Relaxed surfaces of Fe4AlGeO8 (P213)

Miller indices refer to the conventional cell with roughly a = 8.3 Å. A slab's termination, or an adsorbate's site, needn't be the most stable one. Unless it was free, the lattice is the bulk crystal's, which may come from another functional.

A (100) slab (8 Al, 32 Fe, 8 Ge and 64 O atoms, net moment 140 μB), relaxed in r2SCAN with the first 54 atoms held:
112
Lattice="8.3207 0 0 0 8.3207 0 0 0 30.7717" pbc="T T F"
Fe 5.041 5.041 12.106
Fe 1.078 0.985 12.234
O 7.327 0.993 12.219
O 1.021 3.139 12.247
O 7.25 5.19 12.224
Fe 7.312 7.242 12.211
O 3.131 0.998 12.296
O 5.247 3.037 12.258
Fe 3.175 3.152 12.304
O 3.037 5.192 12.312
O 1.032 7.234 12.349
O 5.158 7.25 12.255
Al 6.296 2.024 13.25
Al 2.024 6.185 13.362
O 5.284 1.032 14.299
O 7.289 3.074 14.262
O 5.19 5.158 14.315
Fe 5.145 7.312 14.308
O 1.071 1.029 14.388
Fe 1.008 3.082 14.401
O 3.162 3.09 14.357
Fe 7.242 5.145 14.378
O 0.993 5.154 14.393
O 3.074 7.197 14.354
O 7.3 7.3 14.365
Fe 3.28 0.88 14.505
Ge 0.005 0.005 15.391
Ge 4.165 4.156 15.381
Fe 7.44 3.28 16.266
Fe 5.169 1.078 16.371
O 7.323 1.071 16.415
O 5.231 3.131 16.384
O 3.139 5.181 16.407
O 7.234 5.284 16.418
Fe 3.082 7.336 16.394
O 5.154 7.327 16.379
O 3.128 1.087 16.51
O 1.124 3.128 16.473
Fe 0.985 5.169 16.464
O 1.029 7.323 16.456
Al 6.185 6.296 17.41
Al 2.136 2.136 17.522
O 5.192 5.247 18.423
O 5.181 1.021 18.525
Fe 7.336 1.008 18.468
O 1.087 1.124 18.514
Fe 5.239 3.175 18.538
O 7.291 3.162 18.476
O 0.998 5.231 18.517
O 3.09 7.291 18.548
O 7.197 7.289 18.46
O 3.167 3.167 18.553
Fe 3.152 5.239 18.561
Fe 0.88 7.44 18.666
Ge 0.028 8.301 7.002
O 3.12 1.004 8.131
O 7.346 1.015 8.11
O 7.333 5.205 8.094
O 2.848 5.516 8.136
O 5.132 7.369 8.107
Fe 5.141 1.011 8.195
O 5.465 2.874 8.19
O 0.985 3.208 8.158
Fe 7.323 3.203 8.176
O 0.988 7.335 8.197
Fe 3.155 7.372 8.249
Fe 0.985 5.175 8.275
Al 6.179 6.221 9.006
Al 2.111 2.143 9.061
Fe 7.371 0.938 10.142
Fe 3.07 5.185 10.122
O 5.151 5.206 10.076
O 7.157 7.224 10.138
O 1.105 1.154 10.172
O 7.272 3.122 10.244
O 3.14 3.156 10.166
Fe 5.177 3.157 10.191
O 5.182 1.011 10.258
O 0.981 5.239 10.276
O 3.07 7.295 10.272
Fe 0.846 7.468 10.329
Ge 8.301 4.149 11.256
Ge 4.15 8.306 11.259
Ge 4.14 0.011 19.516
Ge 8.31 4.176 19.513
Fe 5.006 5.013 20.443
O 3.112 1.039 20.528
O 1.022 3.149 20.514
O 7.231 5.186 20.499
O 5.142 7.242 20.495
Fe 1.017 1.003 20.581
O 7.301 1.004 20.606
O 5.265 3.006 20.6
Fe 3.211 3.222 20.63
O 2.997 5.257 20.633
Fe 7.23 7.296 20.649
O 0.991 7.275 20.695
Al 6.271 2.017 21.711
Al 2.019 6.26 21.766
Fe 7.316 5.109 22.523
Fe 5.146 7.306 22.497
Fe 3.163 0.957 22.596
O 5.145 0.953 22.613
O 1.305 1.287 22.582
Fe 0.981 3.15 22.577
O 7.28 3.156 22.641
O 5.148 5.146 22.575
O 7.009 6.965 22.636
O 3.186 3.146 22.662
O 0.972 5.112 22.665
O 3.173 7.276 22.677
Ge 4.189 4.18 23.769

A (100) slab (8 Al, 32 Fe, 8 Ge and 64 O atoms, net moment 140 μB), relaxed in r2SCAN with the first 53 atoms held:
112
Lattice="8.3207 0 0 0 8.3207 0 0 0 29.9058" pbc="T T F"
Fe 5.041 5.041 12.116
Fe 1.078 0.985 12.243
O 7.327 0.993 12.228
O 7.25 5.19 12.233
Fe 7.312 7.242 12.22
O 3.131 0.998 12.306
O 5.247 3.037 12.267
O 1.021 3.139 12.256
Fe 3.175 3.152 12.313
O 3.037 5.192 12.322
O 5.158 7.25 12.264
O 1.032 7.234 12.359
Al 6.296 2.024 13.259
Al 2.024 6.185 13.371
O 5.284 1.032 14.309
O 7.289 3.074 14.272
O 5.19 5.158 14.325
Fe 5.145 7.312 14.317
O 1.071 1.029 14.397
Fe 1.008 3.082 14.41
O 3.162 3.09 14.366
Fe 7.242 5.145 14.387
O 0.993 5.154 14.402
O 3.074 7.197 14.363
O 7.3 7.3 14.374
Fe 3.28 0.88 14.515
Ge 0.005 0.005 15.4
Ge 4.165 4.156 15.391
Fe 7.44 3.28 16.276
Fe 5.169 1.078 16.381
O 7.323 1.071 16.425
O 5.231 3.131 16.394
O 3.139 5.181 16.417
O 7.234 5.284 16.428
Fe 3.082 7.336 16.404
O 5.154 7.327 16.389
O 3.128 1.087 16.519
O 1.124 3.128 16.482
Fe 0.985 5.169 16.474
O 1.029 7.323 16.466
Al 6.185 6.296 17.42
Al 2.136 2.136 17.532
O 5.192 5.247 18.432
O 5.181 1.021 18.535
Fe 7.336 1.008 18.478
O 1.087 1.124 18.524
Fe 5.239 3.175 18.548
O 7.291 3.162 18.485
O 0.998 5.231 18.527
O 7.197 7.289 18.469
O 3.167 3.167 18.563
Fe 3.152 5.239 18.571
O 3.09 7.291 18.558
Ge 0.174 0.057 7.045
Ge 4.159 4.068 6.978
O 3.123 5.159 8.022
O 7.266 5.238 8.034
O 3.142 1.035 8.133
O 7.391 1.092 8.091
O 5.284 3.061 8.074
O 1.097 3.162 8.124
O 5.135 7.346 8.098
Fe 5.188 0.995 8.206
Fe 7.447 3.281 8.223
O 1.104 7.235 8.164
Fe 3.172 7.321 8.243
Fe 0.947 5.103 8.269
Al 6.188 6.248 9.026
Al 2.144 2.103 9.116
Fe 7.332 0.942 10.138
O 5.161 5.23 10.096
Fe 3.053 5.258 10.108
O 7.187 7.24 10.12
O 1.086 1.134 10.18
O 3.143 3.155 10.206
Fe 5.161 3.178 10.235
O 7.269 3.153 10.207
O 5.19 1.029 10.272
O 0.984 5.215 10.257
O 3.08 7.294 10.287
Fe 0.867 7.453 10.352
Ge 8.307 4.153 11.27
Ge 4.155 8.313 11.267
Fe 0.925 7.409 18.611
Ge 4.141 0.015 19.533
Ge 8.303 4.18 19.523
O 3.091 1.035 20.524
O 1.018 3.144 20.506
Fe 5.032 5.062 20.546
O 7.24 5.207 20.492
O 5.168 7.268 20.502
Fe 0.987 1.011 20.611
O 7.274 1.025 20.572
O 5.271 3.031 20.598
O 2.997 5.281 20.625
O 0.971 7.261 20.631
Fe 3.246 3.262 20.67
Fe 7.263 7.32 20.652
Al 6.242 2.021 21.742
Al 1.993 6.252 21.78
O 1.184 1.184 22.548
Fe 1.003 3.141 22.534
Fe 7.216 5.119 22.528
O 5.285 5.302 22.507
O 7.07 7.106 22.525
Fe 5.086 7.23 22.534
O 5.116 0.929 22.591
Fe 3.129 1.035 22.566
O 2.966 2.993 22.552
O 7.33 3.141 22.6
O 0.898 5.132 22.63
O 3.121 7.349 22.623

A (110) slab (8 Al, 32 Fe, 8 Ge and 64 O atoms, net moment 138 μB), relaxed in r2SCAN with the first 44 atoms held:
112
Lattice="8.3207 0 0 0 11.7672 0 0 0 25.9526" pbc="T T F"
O 5.231 1.508 11.514
Fe 7.44 1.697 11.536
Ge 4.165 2.942 11.529
O 0.993 4.346 11.536
O 5.19 4.405 11.485
Fe 7.242 4.351 11.52
Al 2.024 5.805 11.536
O 5.158 7.341 11.507
Fe 7.312 7.366 11.47
Ge 4.156 8.819 11.536
O 5.181 10.269 11.536
Fe 7.336 10.301 11.487
Al 2.136 0 11.615
O 1.124 1.444 11.575
O 1.032 7.262 11.562
O 1.087 10.35 11.601
Fe 1.078 8.809 12.946
O 7.327 8.825 12.941
O 7.291 0.051 13.015
Fe 0.985 2.892 13.012
O 3.139 2.942 12.98
O 3.074 5.819 12.954
Fe 5.145 5.933 13.003
O 7.3 5.884 13.034
O 3.131 8.774 12.999
O 3.167 0 13.073
Fe 5.239 0.016 13.068
O 7.234 3.007 13.061
O 5.284 7.382 14.439
Al 6.296 8.825 14.399
O 5.247 10.243 14.413
Ge 8.316 0.007 14.478
O 0.998 1.485 14.507
Fe 3.152 1.459 14.544
O 5.192 1.563 14.452
Al 6.185 3.021 14.478
O 1.029 4.421 14.529
Fe 3.082 4.474 14.494
O 5.154 4.479 14.478
Ge 0.005 5.884 14.485
Fe 3.28 7.129 14.478
O 1.071 7.317 14.5
O 1.021 10.323 14.478
Fe 3.175 10.292 14.528
O 3.506 11.749 7.14
O 7.23 5.709 7.219
O 7.211 8.883 7.175
O 7.25 0.296 7.253
O 3.435 5.89 7.274
Fe 5.373 5.924 7.34
Fe 0.675 8.847 7.337
O 2.603 8.859 7.306
Fe 5.409 11.702 7.284
O 5.122 4.291 8.503
Fe 3.042 7.412 8.458
Fe 3.069 10.362 8.483
Ge 8.285 0.099 8.614
Fe 3.025 1.199 8.552
O 5.069 1.478 8.61
Ge 8.288 5.785 8.579
O 0.967 7.268 8.647
O 5.112 7.452 8.629
Al 6.21 8.84 8.574
O 1.108 1.45 8.665
O 1.095 4.44 8.663
Fe 3.084 4.583 8.659
O 5.145 10.243 8.661
O 0.973 10.41 8.677
Al 5.976 2.881 8.859
O 7.291 2.961 9.929
Fe 5.095 5.881 9.906
Fe 1.028 2.904 10.039
O 3.161 2.973 10.041
O 7.221 8.844 10.049
Fe 5.166 11.73 10.043
O 7.269 0.07 10.115
O 3.086 5.931 10.107
O 7.227 5.868 10.061
O 3.071 8.822 10.102
Fe 0.918 8.822 10.247
O 3.16 11.724 10.152
Fe 5.06 0 15.832
O 7.387 8.851 15.765
O 7.273 0.029 15.92
O 7.281 2.982 15.854
O 3.142 8.785 15.876
O 3.064 2.917 15.982
O 7.336 5.891 15.967
Fe 5.15 5.955 16.025
Fe 0.96 2.929 16.142
O 3.082 5.867 16.12
Fe 1.088 8.753 16.066
O 3.024 11.718 16.058
Al 1.677 11.623 17.106
Al 1.743 5.946 17.18
Fe 7.319 7.537 17.218
Fe 7.179 10.174 17.23
O 5.344 10.25 17.305
O 5.208 1.501 17.352
Fe 7.145 1.723 17.445
O 5.216 4.339 17.401
O 5.423 7.427 17.354
O 0.883 1.309 17.497
Ge 4.148 2.919 17.456
Fe 7.152 4.153 17.499
O 0.9 4.506 17.524
O 0.783 10.22 17.467
O 0.894 7.358 17.569
Ge 4.139 8.816 17.618
Fe 1.21 2.895 18.711
O 3.072 2.911 18.813
O 7.615 2.904 18.941
